Relaxed structures: amorphous SiO2/HfO2 with an oxide layer of 75% Cs and 25% Dy

Each slab has the added oxide between SiO2 below and HfO2 above. Learned potentials melted, quenched and relaxed it. DFT then relaxed only its middle, for up to 12 steps.

A slab (Cs6Dy2Hf24O102Si24), relaxed in r2SCAN:
158
Lattice="10.5 0 0 0 10.5 0 0 0 30" pbc="T T F"
O 8.34 2.939 5.059
O 9.342 5.638 5.298
O 2.795 9.296 5.489
O 4.373 0.968 5.647
O 0.24 7.899 5.622
O 0.444 3.66 5.657
Si 9.357 4.074 5.745
O 2.63 5.498 5.763
O 7.881 7.636 6.019
O 5.598 9.187 6.069
O 5.832 3.13 6.187
Si 9.432 7.019 6.166
Si 4.148 9.952 6.194
O 2.979 3.093 6.264
Si 1.805 4.212 6.389
O 5.072 6.774 6.357
Si 1.552 8.604 6.362
Si 4.413 2.364 6.495
Si 7.42 2.819 6.467
Si 6.339 7.835 6.633
Si 3.541 6.37 6.812
O 8.438 3.956 7.143
O 2.469 7.542 7.226
O 0.802 9.751 7.225
O 7.462 1.465 7.4
O 9.897 6.681 7.706
O 1.189 4.68 7.846
O 3.784 10.035 7.787
O 4.423 2.023 8.084
O 3.766 5.393 8.086
O 6.7 7.83 8.211
Si 0.62 0.262 8.465
O 9.77 1.144 8.451
O 1.883 1.278 8.465
Si 3.447 0.871 8.648
Si 0.252 5.694 8.707
Si 8.202 1.289 8.855
O 9.612 4.876 9.487
Si 4.561 5.034 9.466
O 7.414 0.214 9.748
O 8.21 2.669 9.676
O 5.591 3.752 9.704
O 0.931 6.642 9.783
Si 6.214 7.699 9.756
O 5.498 6.26 9.903
O 0.553 10.118 9.914
O 5.072 8.8 9.982
O 3.608 0.342 10.229
Si 8.993 3.836 10.504
O 3.398 4.758 10.574
O 2.525 8.315 10.587
Si 3.777 9.282 10.787
O 7.329 7.856 10.927
Si 6.342 3.483 11.147
Si 1.234 7.461 11.153
O 7.67 4.416 11.314
Si 7.513 0.547 11.356
O 10.08 3.334 11.536
Si 0.09 10.16 11.472
O 6.717 1.955 11.648
O 9.107 0.401 11.659
O 0.144 8.556 11.704
Si 3.815 4.719 12.141
O 5.246 3.925 12.286
O 6.7 10.011 12.265
O 1.054 0.527 12.428
O 1.374 6.449 12.375
O 4.061 9.054 12.4
Si 7.288 8.47 12.49
O 4.058 6.246 12.641
Dy 0.94 2.636 12.912
O 2.741 3.992 13.094
Si 4.496 7.712 13.265
O 6.097 7.671 13.292
O 8.553 8.448 13.38
Cs 8.972 5.774 13.831
Cs 4.239 1.137 13.864
Dy 2.212 6.111 14.335
O 10.373 3.154 14.646
O 3.773 7.673 14.684
Cs 10.293 9.796 15.283
O 0.831 7.178 15.458
Cs 7.37 2.45 15.867
O 1.958 1.696 16.036
O 1.872 4.841 16.161
Hf 0.63 3.197 16.43
O 4.793 1.513 16.828
Hf 0.813 6.418 17.247
O 9.796 1.91 17.3
O 9.932 4.818 17.295
Cs 4.82 8.732 17.267
Cs 4.5 4.88 17.497
Hf 3.087 1.44 17.626
O 10.096 7.955 17.71
O 2.436 6.863 18.392
O 2.3 3.081 18.49
O 2.704 10.269 18.609
O 7.796 3.224 18.867
O 7.946 10.254 18.889
Hf 9.167 1.516 19.13
O 8.173 6.677 19.081
Hf 9.184 4.84 19.234
Hf 9.395 8.687 19.354
O 10.471 0.06 19.594
O 0.46 5.574 19.695
O 10.271 3.051 19.938
O 5.781 8.452 20.034
O 5.729 5.011 20.109
O 5.601 1.46 20.177
Hf 1.973 6.786 20.342
Hf 1.695 3.316 20.401
O 0.55 8.285 20.389
Hf 1.811 10.061 20.373
Hf 6.595 3.196 20.506
Hf 6.747 6.739 20.491
Hf 6.643 10.249 20.477
O 2.467 1.502 20.889
O 2.786 4.951 20.931
O 8.056 1.482 20.954
O 8.128 4.89 20.999
O 2.99 8.489 20.962
O 8.13 8.512 20.992
O 1.637 3.224 22.592
O 6.889 3.223 22.582
O 1.639 6.722 22.593
O 6.89 6.723 22.582
O 1.637 10.225 22.593
O 6.888 10.224 22.583
O 4.163 3.219 22.788
O 9.416 3.22 22.783
O 4.164 6.718 22.786
O 9.417 6.721 22.781
O 4.163 10.219 22.788
O 9.415 10.219 22.784
Hf 3.05 1.47 23.079
Hf 8.302 1.469 23.067
Hf 3.05 4.969 23.079
Hf 8.302 4.97 23.067
Hf 3.052 8.469 23.078
Hf 8.303 8.469 23.067
Hf 0.385 3.219 24.175
Hf 5.639 3.218 24.169
Hf 0.385 6.719 24.175
Hf 5.639 6.718 24.168
Hf 0.385 10.218 24.175
Hf 5.639 10.218 24.169
O 6.932 1.472 24.54
O 6.932 4.971 24.538
O 1.68 8.471 24.549
O 6.931 8.47 24.537
O 1.68 1.472 24.552
O 4.493 1.468 24.6
O 9.739 1.469 24.595
O 1.679 4.969 24.551
O 4.492 4.969 24.6
O 9.738 4.97 24.597
O 4.492 8.468 24.6
O 9.738 8.468 24.597

A slab (Cs6Dy2Hf24O102Si24), relaxed in r2SCAN:
158
Lattice="10.5 0 0 0 10.5 0 0 0 30" pbc="T T F"
O 6.88 1.986 5.174
O 9.453 3.037 5.163
O 0.9 5.006 5.267
O 8.8 5.603 5.388
O 7.811 8.13 5.409
O 8.746 0.333 5.547
O 3.539 5.602 5.565
Si 8.409 1.913 5.75
O 6.226 5.941 5.667
O 4.389 0.881 5.826
Si 9.922 4.499 5.783
O 1.839 7.519 5.778
O 4.967 3.49 5.872
Si 2.026 5.938 6.031
Si 7.684 6.596 6.01
Si 5.539 1.998 6.096
O 10.185 8.838 6.096
O 2.057 10.131 6.078
Si 4.941 5.082 6.183
Si 8.664 9.329 6.157
Si 1.22 8.806 6.52
Si 3.386 0.126 6.867
O 8.416 2.32 7.321
O 10.035 4.465 7.412
O 5.978 1.661 7.642
O 1.813 5.718 7.632
O 7.998 6.759 7.625
O 3.985 9.291 7.553
O 8.048 9.364 7.677
O 4.933 5.23 7.787
O 3.024 1.074 8.111
O 1.264 8.725 8.142
O 1.68 3.224 8.209
Si 0.859 4.606 8.326
O 5.887 7.891 8.336
Si 7.259 2.281 8.436
Si 7.469 8.053 8.477
Si 4.512 8.521 8.854
Si 2.795 2.376 9.006
O 6.758 3.721 8.991
Si 5.258 4.365 9.11
O 4.16 3.189 9.244
O 3.214 7.677 9.388
O 7.858 1.395 9.634
Si 1.801 8.474 9.598
O 0.521 4.899 9.874
O 7.906 8.091 10.024
O 4.946 9.255 10.274
O 2.003 9.892 10.331
O 5.234 5.292 10.412
O 0.651 7.709 10.429
O 2.264 1.947 10.468
O 10.319 0.913 10.7
Si 8.724 1.165 10.993
Si 1.391 0.719 11.052
O 2.741 5.138 11.262
Si 1.194 4.803 11.377
Si 7.908 8.699 11.528
O 8.186 10.263 11.61
Si 4.276 5.511 11.733
Si 4.872 8.611 11.781
O 4.262 7.139 11.923
O 8.424 2.317 12.039
Si 0.254 7.588 11.99
O 0.649 3.538 12.161
O 0.334 5.98 12.255
O 9.173 7.951 12.277
O 6.461 8.483 12.266
O 1.681 0.472 12.635
Dy 9.151 4.21 12.614
O 3.897 9.5 12.738
O 1.315 8.392 12.893
O 4.741 4.773 13.024
Si 2.345 9.633 13.38
Cs 4.862 2.238 14.133
O 9.139 4.087 14.578
O 2.367 9.728 14.938
Cs 10.014 0.965 15.023
Cs 4.915 6.794 15.146
O 6.038 4.422 16.041
Cs 1.414 4.31 16.357
Dy 8.21 4.173 16.479
Cs 0.444 8.368 17.071
O 9.654 2.7 17.231
O 3.78 2.546 17.596
O 9.071 5.815 17.628
O 7.017 2.636 17.74
Hf 5.323 3.864 17.764
O 4.094 5.556 17.824
Cs 4.02 9.754 17.892
O 8.992 10.458 17.924
Hf 8.63 1.893 18.675
O 1.615 0.831 19.119
O 6.738 4.753 19.144
O 1.793 4.21 19.336
O 2.191 7.361 19.295
O 6.959 0.485 19.38
Hf 2.894 2.349 19.406
Hf 8.509 5.738 19.482
O 7.605 7.684 19.485
Hf 3.285 5.71 19.61
Hf 8.465 9.601 19.639
O 4.362 3.821 19.932
O 9.349 3.76 19.919
O 10.332 8.998 20.142
O 9.401 0.898 20.422
O 4.159 1.239 20.37
O 5.006 9.144 20.526
O 10.146 6.148 20.628
O 4.822 6.179 20.82
Hf 0.777 0.437 20.855
Hf 0.535 4.25 20.922
Hf 1.083 7.641 20.92
Hf 5.834 0.503 20.982
Hf 6.009 4.258 20.999
Hf 6.158 7.688 21.003
O 1.596 2.396 21.314
O 6.792 2.441 21.398
O 2.028 5.776 21.469
O 7.341 5.811 21.473
O 1.964 9.387 21.521
O 7.38 9.406 21.517
O 0.755 0.631 23.109
O 6.006 0.633 23.113
O 0.754 4.126 23.105
O 6.005 4.131 23.113
O 0.753 7.629 23.105
O 6.005 7.631 23.112
O 3.286 0.63 23.304
O 8.536 0.635 23.307
O 3.285 4.132 23.3
O 8.534 4.133 23.307
O 3.284 7.63 23.305
O 8.534 7.634 23.312
Hf 2.171 2.38 23.586
Hf 7.42 2.384 23.596
Hf 2.172 5.879 23.587
Hf 7.422 5.883 23.597
Hf 2.172 9.38 23.589
Hf 7.423 9.385 23.595
Hf 4.758 0.63 24.696
Hf 10.009 0.633 24.696
Hf 4.756 4.13 24.696
Hf 10.01 4.13 24.694
Hf 4.759 7.63 24.697
Hf 10.012 7.631 24.697
O 0.808 2.381 25.065
O 3.613 2.383 25.112
O 6.056 2.381 25.073
O 8.865 2.384 25.121
O 0.808 5.879 25.062
O 3.613 5.88 25.118
O 6.056 5.882 25.072
O 8.867 5.882 25.123
O 0.808 9.376 25.065
O 3.614 9.381 25.119
O 6.056 9.38 25.069
O 8.866 9.387 25.122

A slab (Cs6Dy2Hf24O102Si24), relaxed in r2SCAN:
158
Lattice="10.5 0 0 0 10.5 0 0 0 31" pbc="T T F"
O 8.882 0.385 5.415
O 0.942 1.291 5.508
O 3.593 0.827 5.642
O 0.524 9.231 5.638
O 6.196 0.616 5.727
O 0.556 6.672 5.869
Si 10.387 0.167 5.995
O 7.774 2.646 6.208
O 2.601 3.229 6.15
Si 7.65 1.052 6.261
Si 2.325 1.642 6.251
O 9.667 4.363 6.366
O 2.803 8.039 6.374
Si 1.197 8.036 6.49
Si 4.857 0.524 6.626
O 7.023 5.058 6.631
O 5.389 7.23 6.557
Si 0.125 5.529 6.936
Si 8.195 3.984 6.987
O 4.294 5.002 6.962
Si 5.708 5.776 7.219
Si 4.173 8.086 7.234
O 4.696 9.592 7.327
Si 2.924 4.26 7.365
O 10.269 0.291 7.605
O 1.544 5.079 7.596
O 7.701 0.554 7.813
O 2.305 1.253 7.854
O 4.858 1.587 7.883
O 9.619 6.216 8.029
O 0.794 8.129 8.087
O 8.791 8.791 8.509
Si 8.999 10.402 8.515
O 8.339 3.732 8.584
O 3.883 7.493 8.728
Si 3.509 1.893 8.761
O 3.242 3.494 8.77
O 5.988 5.991 8.806
Si 9.894 7.629 8.766
Si 4.666 6.472 9.709
O 9.397 0.443 9.972
O 6.22 2.853 10.084
Si 7.647 3.643 10.097
O 3.981 1.364 10.208
O 3.675 5.312 10.205
O 10.296 7.567 10.342
O 6.309 0.093 10.583
O 7.613 5.188 10.748
O 1.088 5.429 10.776
Si 5.51 1.571 10.934
O 5.029 7.385 10.982
O 8.561 2.69 11.056
O 7.678 8.119 11.142
Si 2.494 4.687 11.168
Cs 2.151 9.92 11.349
Si 9.183 1.229 11.382
O 2.09 3.137 11.427
Si 0.252 6.565 11.564
Si 7.092 9.63 11.644
Si 7.801 6.526 11.687
O 0.093 1.514 12.119
O 8.299 0.097 12.227
O 9.305 6.375 12.309
O 5.415 1.807 12.464
Si 5.373 7.591 12.548
O 3.072 5.22 12.589
O 1.346 7.231 12.62
Si 1.052 2.769 12.731
O 6.588 6.502 12.834
O 6.001 9.085 12.775
O 0.268 4.089 13.183
Si 2.629 6.516 13.437
O 3.98 7.511 13.384
O 1.796 2.261 14.058
Cs 4.942 3.739 14.612
O 2.315 6.073 14.903
Cs 8.716 7.545 15.267
Dy 0.976 3.977 15.354
Cs 4.68 9.858 15.742
O 9.909 3.336 16.736
O 0.259 5.938 16.742
O 2.667 3.879 16.805
Cs 7.446 1.838 16.888
O 7.178 9.135 16.887
O 7.568 5.361 17.029
Dy 2.456 6.132 17.182
Cs 0.554 0.327 17.514
O 3.64 7.87 17.466
Hf 9.377 4.922 17.779
O 4.856 4.865 18.225
Hf 3.394 3.51 18.735
Hf 7.095 8.785 18.74
O 5.015 2.206 18.832
Hf 6.603 5.471 18.84
O 8.261 7.011 18.867
O 7.937 3.802 19.027
O 5.273 9.832 19.008
O 2.065 2.008 19.075
O 2.19 5.213 19.124
O 7.647 0.191 19.291
O 5.717 7.277 19.273
Hf 3.945 8.368 19.315
O 2.017 9.034 19.283
O 9.994 5.19 19.865
Hf 5.591 1.002 20.147
O 9.923 1.805 20.117
O 9.896 8.86 20.163
Hf 8.959 3.501 20.729
Hf 9.023 0.088 20.8
Hf 9.001 7.027 20.763
O 3.697 0.272 20.87
O 3.142 3.597 20.916
O 3.123 7.267 20.944
Hf 1.538 1.885 20.957
Hf 1.533 5.257 20.97
O 7.509 5.425 21.045
O 7.414 1.865 21.14
Hf 1.35 8.757 21.068
O 7.569 8.778 21.138
O 0.677 0.12 21.49
O 0.539 3.585 21.499
O 0.472 6.942 21.451
O 5.105 1.868 22.169
O 5.027 5.364 22.294
O 5.05 8.851 22.294
O 8.477 3.616 22.74
O 8.494 0.129 22.765
Hf 4.062 3.63 22.82
O 2.566 5.359 22.835
Hf 4.078 7.106 22.826
O 8.494 7.064 22.781
Hf 4.075 0.083 22.865
O 2.609 1.849 22.854
O 2.556 8.923 22.852
Hf 6.98 1.864 23.13
Hf 6.979 5.367 23.129
Hf 6.98 8.865 23.133
O 6.091 3.615 23.747
O 6.09 0.115 23.755
O 0.065 1.855 23.786
O 0.064 5.36 23.789
O 6.089 7.115 23.756
O 0.064 8.859 23.797
Hf 9.502 0.113 24.502
Hf 9.503 3.613 24.489
Hf 9.502 7.113 24.498
O 3.142 0.111 24.675
Hf 1.815 1.86 24.722
O 3.144 3.615 24.674
Hf 1.816 5.361 24.724
O 3.146 7.113 24.686
Hf 1.817 8.858 24.728
O 8.287 1.862 24.849
O 8.285 5.357 24.845
O 8.285 8.859 24.855
O 0.776 0.113 25.571
O 0.777 3.608 25.562
O 0.775 7.107 25.569

A slab (Cs6Dy2Hf24O102Si24), relaxed in r2SCAN:
158
Lattice="10.5 0 0 0 10.5 0 0 0 30" pbc="T T F"
O 8.595 2.858 5.177
O 10.207 0.818 5.441
O 0.786 3.398 5.353
O 5.875 2.416 5.498
O 2.65 5.409 5.516
O 3.262 2.797 5.652
O 3.583 8.041 5.725
O 1.741 9.798 5.717
Si 10.053 2.413 5.779
O 4.184 0.282 5.937
Si 7.246 3.088 6.078
Si 2.167 3.931 6.056
O 9.866 8.601 6.135
Si 4.482 1.883 6.182
O 5.073 6.066 6.289
Si 3.532 6.531 6.329
O 7.477 7.368 6.327
Si 3.209 9.513 6.313
Si 0.245 10.005 6.251
O 7.181 4.684 6.361
Si 6.567 6.095 6.864
Si 8.673 8.107 7.159
O 10.048 2.59 7.389
O 7.49 2.323 7.487
O 2.063 4.099 7.691
O 4.572 2.184 7.772
O 2.935 6.519 7.85
O 0.291 10.341 7.842
O 3.147 9.309 7.915
O 8.343 9.506 7.954
Si 8.811 2.454 8.409
O 8.938 7.068 8.428
O 6.499 6.269 8.485
Si 2.335 5.307 8.762
Si 9.527 10.202 8.851
O 5.654 10.335 8.995
Si 4.87 1.23 9.083
O 8.935 1.105 9.291
O 0.901 5.753 9.418
Si 7.684 6.902 9.46
Si 3.145 9.622 9.459
O 3.409 0.718 9.696
O 8.956 3.468 9.713
O 3.415 4.966 9.889
O 9.745 9.247 10.117
O 1.733 9.257 10.118
O 5.486 2.238 10.221
O 6.912 8.091 10.205
O 4.205 8.671 10.315
O 8.652 6.094 10.544
Si 10.311 5.961 10.624
Si 6.056 9.505 10.658
O 5.883 4.685 11.062
Si 0.516 8.866 11.068
Si 9.552 3.289 11.245
Si 4.285 5.096 11.209
O 0.319 7.29 11.424
Si 5.514 3.128 11.524
O 10.48 4.604 11.519
O 10.431 1.934 11.561
O 4.027 6.457 11.938
Si 3.993 8.098 11.968
O 4.017 3.697 12.072
O 0.239 9.858 12.319
O 8.419 3.299 12.426
O 5.399 8.67 12.43
O 2.634 8.567 12.51
O 8.398 0.715 12.718
Si 10.047 0.773 12.705
Cs 2.842 1.144 12.654
O 6.143 2.383 12.799
Cs 8.066 8.033 13.087
Si 7.7 2.098 13.302
O 0.081 1.145 14.151
O 7.789 2.026 14.872
Cs 0.056 3.864 15.291
Cs 2.149 8.874 15.255
O 7.844 6.426 15.41
Cs 5.251 4.814 15.505
O 10.007 9.102 15.519
Cs 4.991 0.676 15.837
Dy 9.016 0.379 15.984
O 1.094 6.2 16.516
Dy 9.636 7.289 16.484
O 2.645 2.631 16.565
O 7.987 5.513 16.57
O 7.336 9.593 16.566
O 8.683 1.109 18.073
O 0.709 0.478 18.206
O 3.255 0.332 18.296
Hf 2.002 2.182 18.258
O 5.881 7.522 18.346
O 8.395 7.543 18.314
O 3.041 7.747 18.321
O 5.978 4.03 18.363
O 8.534 4.024 18.439
O 0.951 4.073 18.432
Hf 1.706 6.062 18.391
O 0.484 7.827 18.426
Hf 7.083 9.244 18.448
O 6.05 0.658 18.473
Hf 7.317 5.771 18.661
Hf 7.325 2.39 18.847
Hf 1.967 9.367 18.892
O 3.501 5.571 19.384
O 3.516 2.483 19.622
Hf 9.847 0.687 19.834
Hf 4.538 7.555 19.832
O 8.626 9.492 19.845
Hf 4.596 0.552 19.88
Hf 4.689 4.079 19.931
Hf 9.973 4.073 19.894
Hf 9.687 7.676 19.964
O 8.696 5.849 20.14
O 0.692 2.292 20.305
O 8.657 2.333 20.324
O 0.696 5.939 20.265
O 5.929 5.855 20.344
O 3.387 9.308 20.312
O 5.857 9.298 20.285
O 5.936 2.32 20.418
O 0.617 9.419 20.426
O 4.78 0.598 22.027
O 10.031 0.604 22.021
O 4.777 4.101 22.025
O 10.025 4.103 22.022
O 4.779 7.601 22.028
O 10.028 7.595 22.025
O 2.056 0.597 22.223
O 7.308 0.598 22.214
O 2.054 4.098 22.227
O 7.304 4.098 22.215
O 2.056 7.592 22.226
O 7.306 7.598 22.216
Hf 0.941 2.347 22.509
Hf 6.19 2.347 22.506
Hf 0.94 5.845 22.515
Hf 6.189 5.848 22.505
Hf 0.943 9.345 22.508
Hf 6.189 9.348 22.509
Hf 3.527 0.595 23.612
Hf 8.777 0.598 23.604
Hf 3.528 4.096 23.613
Hf 8.774 4.097 23.606
Hf 3.527 7.594 23.615
Hf 8.775 7.596 23.607
O 2.379 2.346 24.039
O 4.82 2.347 23.979
O 7.627 2.348 24.032
O 10.068 2.35 23.977
O 2.381 5.845 24.045
O 4.823 5.848 23.981
O 7.628 5.848 24.03
O 10.069 5.847 23.986
O 2.378 9.344 24.038
O 4.821 9.35 23.984
O 7.628 9.348 24.033
O 10.069 9.351 23.975

A slab (Cs6Dy2Hf24O102Si24), relaxed in r2SCAN:
158
Lattice="10.5 0 0 0 10.5 0 0 0 30" pbc="T T F"
O 2.804 2.815 5.237
O 8.186 3.61 5.218
O 4.209 0.537 5.447
O 5.684 2.677 5.384
O 9.304 6.249 5.474
O 7.726 0.898 5.602
O 0.268 4.088 5.558
O 0.856 7.983 5.659
Si 4.201 2.12 5.809
Si 7.235 2.443 5.892
Si 9.264 4.665 5.891
O 8.827 8.846 5.901
O 6.186 9.282 5.88
O 3.549 8.567 5.967
Si 1.425 3.113 6.128
Si 9.853 7.605 6.21
Si 4.667 9.713 6.268
Si 7.643 9.903 6.293
O 0.707 1.694 6.522
Si 2.077 8.446 6.643
O 1.689 9.894 7.247
O 4.124 2.274 7.415
O 8.797 4.752 7.446
O 7.365 2.613 7.515
O 1.978 3.761 7.513
Si 0.971 0.713 7.805
O 10.065 7.369 7.837
O 2.145 7.383 7.875
O 4.688 10.034 7.857
O 7.71 10.076 7.904
Si 2.926 2.761 8.382
Si 7.881 3.848 8.432
O 10.11 0.345 8.568
O 1.993 1.491 8.812
Si 0.854 7.152 8.84
O 6.662 4.631 9.034
Si 8.646 10.325 9.199
O 9.127 3.522 9.471
O 0.404 5.707 9.482
Si 4.705 10.005 9.484
O 3.554 3.583 9.641
O 6.505 7.047 9.941
O 4.366 0.989 10.04
O 0.701 8.226 10.036
O 8.548 8.893 9.96
O 6.132 9.594 10.111
O 3.633 8.991 10.197
O 8.454 0.995 10.3
Si 9.81 4.812 10.33
Si 6.807 5.525 10.384
Si 7.111 8.397 10.579
Dy 0.319 1.994 10.737
O 8.407 5.55 10.828
Si 4.163 4.099 11.108
O 5.587 4.911 11.239
O 0.158 4.013 11.402
Si 3.734 1.313 11.532
O 2.176 1.562 11.564
O 3.073 5.147 11.632
Si 0.581 8.244 11.672
Si 3.304 9.052 11.811
Si 8.293 1.355 11.998
O 4.406 2.734 11.998
O 1.719 9.344 12.038
O 1.073 6.799 12.196
O 7.265 8.091 12.164
O 7.6 2.718 12.262
O 9.752 8.733 12.424
O 4.048 10.411 12.389
O 9.868 1.321 12.45
O 3.562 7.624 12.537
O 7.652 0.013 12.637
Si 2.559 6.257 12.717
Si 8.25 9.063 13.077
Cs 10.044 3.905 14.105
O 2.441 5.693 14.162
O 8.247 8.921 14.642
Cs 1.024 10.273 14.746
Cs 6.226 2.617 14.802
Cs 2.854 3.485 15.998
Cs 7.768 6.263 16.02
Cs 3.24 7.429 16.198
O 5.278 4.697 16.695
Dy 8.493 9.906 16.716
O 6.524 0.645 16.816
O 10.026 0.992 16.756
O 10.249 8.281 16.757
O 4.134 2.602 18.418
O 1.405 6.113 18.449
O 7.23 9.048 18.356
Hf 5.63 1.107 18.468
O 6.663 2.891 18.508
O 1.376 2.957 18.473
Hf 5.456 4.568 18.607
O 9.361 6.109 18.578
O 6.674 6.325 18.577
O 4.18 6.463 18.637
Hf 0.058 7.811 18.608
O 4.465 9.73 18.611
Hf 0.004 1.301 18.664
O 9.341 2.99 18.651
O 9.703 9.832 18.756
Hf 0.218 4.542 19.108
Hf 5.606 7.98 19.114
O 1.767 0.776 19.613
O 1.808 8.289 19.621
O 6.963 0.848 19.978
Hf 2.879 2.745 19.994
Hf 2.797 6.298 20.041
Hf 7.946 2.794 20.107
Hf 8.196 9.681 20.127
Hf 3.066 9.836 20.123
Hf 8.017 6.215 20.16
O 4.122 4.488 20.361
O 6.894 4.539 20.355
O 9.432 1.12 20.536
O 1.659 4.537 20.472
O 9.467 7.936 20.5
O 4.153 1.092 20.589
O 4.159 8.024 20.637
O 6.887 8.005 20.622
O 9.407 4.556 20.653
O 3.016 2.774 22.228
O 8.266 2.782 22.232
O 3.021 6.28 22.227
O 8.269 6.278 22.233
O 3.019 9.785 22.232
O 8.27 9.778 22.232
O 0.294 2.779 22.428
O 5.544 2.777 22.425
O 0.297 6.277 22.422
O 5.547 6.28 22.429
O 0.296 9.778 22.43
O 5.549 9.779 22.423
Hf 4.43 1.027 22.716
Hf 9.682 1.028 22.716
Hf 4.434 4.528 22.711
Hf 9.681 4.529 22.716
Hf 4.435 8.03 22.713
Hf 9.683 8.027 22.716
Hf 1.768 2.777 23.815
Hf 7.015 2.777 23.816
Hf 1.769 6.277 23.811
Hf 7.019 6.278 23.819
Hf 1.768 9.778 23.817
Hf 7.018 9.778 23.816
O 0.62 1.029 24.243
O 3.061 1.03 24.191
O 5.869 1.028 24.242
O 8.31 1.031 24.187
O 0.622 4.531 24.241
O 3.063 4.527 24.181
O 5.87 4.528 24.24
O 8.312 4.53 24.191
O 0.622 8.025 24.242
O 3.063 8.03 24.183
O 5.871 8.032 24.244
O 8.313 8.028 24.189

A slab (Cs6Dy2Hf24O102Si24), relaxed in r2SCAN:
158
Lattice="10.5 0 0 0 10.5 0 0 0 30" pbc="T T F"
O 7.322 1.73 5.171
O 6.641 9.567 5.25
O 9.236 10.458 5.279
O 7.495 7.1 5.437
O 0.609 8.67 5.396
O 7.77 4.581 5.489
O 1.306 0.767 5.639
Si 7.697 0.242 5.723
O 10.034 6.24 5.702
O 4.83 7.526 5.838
O 2.22 6.694 5.896
Si 0.179 10.134 5.934
Si 6.352 8.117 5.982
O 3.028 2.708 6.109
Si 7.357 3.101 6.077
Si 8.454 5.959 6.079
O 4.219 4.967 6.199
Si 0.727 7.261 6.196
Si 3.73 6.478 6.463
O 5.844 3.1 6.694
Si 1.938 1.7 6.811
Si 4.263 3.494 6.865
O 8.655 2.882 7.006
O 7.672 0.173 7.357
O 0.671 2.4 7.612
O 6.643 8.289 7.565
O 0.143 10.117 7.564
O 8.443 6.073 7.712
O 0.541 7.594 7.797
O 2.887 0.908 7.898
O 3.634 6.554 8.06
Si 9.725 2.888 8.193
Si 7.491 9.409 8.366
O 3.903 3.24 8.458
Si 0.024 8.908 8.645
O 10.012 4.357 8.828
O 8.881 8.778 8.88
Si 3.418 1.831 9.163
Si 9.043 5.595 9.152
O 9 1.966 9.3
Si 3.431 7.118 9.58
O 6.567 9.831 9.574
O 2.786 8.607 9.75
O 4.754 1.277 9.921
O 7.733 5.224 10.025
O 0.538 9.289 10.086
O 2.112 1.905 10.166
O 2.286 6.1 10.159
O 10.047 6.408 10.17
Si 5.927 0.384 10.591
O 4.764 7.308 10.56
Si 8.71 1.893 10.875
Si 0.94 6.226 11.05
Si 1.87 8.912 11.146
O 7.282 1.137 11.172
O 10.064 1.178 11.427
Si 1.208 1.374 11.423
Si 7.561 4.574 11.511
O 8.618 3.319 11.608
O 6.066 3.97 11.615
O 5.268 9.919 11.685
O 3.451 4.075 11.915
O 0.982 7.641 11.852
Si 4.708 8.358 11.867
O 1.754 10.424 11.861
Cs 8.68 8.669 11.992
O 0.948 4.977 12.098
O 3.157 8.532 12.254
O 1.443 2.439 12.624
Si 4.868 3.835 12.72
O 7.972 5.581 12.677
Si 2.083 3.961 12.784
O 5.559 7.897 13.125
O 4.775 2.479 13.568
O 5.043 5.011 13.837
Dy 6.685 6.445 14.15
Cs 3.186 0.318 14.348
O 2.284 4.194 14.349
Cs 9.686 3.892 14.67
Cs 2.641 6.902 15.194
O 8.076 7.772 15.377
Cs 6.783 0.236 15.495
Dy 4.338 3.65 15.593
O 6.473 2.999 16.025
O 6.511 5.654 16.163
O 3.771 1.887 16.818
Hf 7.496 7.12 17.11
O 3.726 5.067 17.193
O 5.861 8.359 17.177
O 8.829 5.326 17.296
Hf 7.051 4.042 17.482
O 8.31 2.724 18.279
O 5.867 0.324 18.599
Hf 4.355 1.693 18.621
O 5.412 3.466 18.692
O 6.344 6.049 18.656
O 0.95 6.974 18.747
Cs 10.263 9.98 18.673
Hf 4.95 8.819 18.844
Hf 9.894 5.754 18.949
O 3.401 10.205 18.879
Hf 4.441 5.305 18.97
O 8.64 7.338 18.976
O 0.143 3.768 19.068
O 3.719 7.277 19.258
O 2.692 1.938 19.974
O 6.726 8.633 20.023
Hf 8.94 2.949 20.085
O 2.871 4.998 20.213
O 8.384 4.959 20.275
O 8.236 1.127 20.441
Hf 1.979 6.97 20.398
Hf 6.583 0.193 20.5
Hf 1.53 3.522 20.487
Hf 7.128 6.604 20.455
O 1.667 8.956 20.724
O 5.14 1.523 20.908
Hf 2.975 10.459 20.852
O 0.102 2.118 21.021
O 0.446 5.541 20.951
O 5.492 5.612 20.975
O 4.634 9.29 20.978
O 1.464 0.167 22.605
O 6.713 0.167 22.595
O 1.463 3.665 22.602
O 6.711 3.67 22.595
O 1.465 7.171 22.601
O 6.713 7.166 22.593
O 4.186 0.171 22.788
O 9.439 0.168 22.795
O 4.182 3.668 22.787
O 9.437 3.669 22.795
O 4.187 7.168 22.795
O 9.435 7.171 22.79
Hf 0.054 1.919 23.087
Hf 5.302 1.92 23.074
Hf 0.05 5.421 23.08
Hf 5.299 5.417 23.076
Hf 0.054 8.918 23.086
Hf 5.302 8.92 23.075
Hf 2.72 0.167 24.186
Hf 7.966 0.167 24.181
Hf 2.716 3.666 24.185
Hf 7.963 3.668 24.181
Hf 2.716 7.168 24.185
Hf 7.963 7.167 24.18
O 6.67 1.921 24.548
O 6.67 8.919 24.549
O 1.421 1.919 24.562
O 3.865 1.918 24.604
O 9.111 1.918 24.608
O 1.418 5.422 24.553
O 3.86 5.414 24.605
O 6.666 5.419 24.552
O 9.108 5.421 24.604
O 1.424 8.917 24.56
O 3.866 8.921 24.604
O 9.112 8.916 24.608
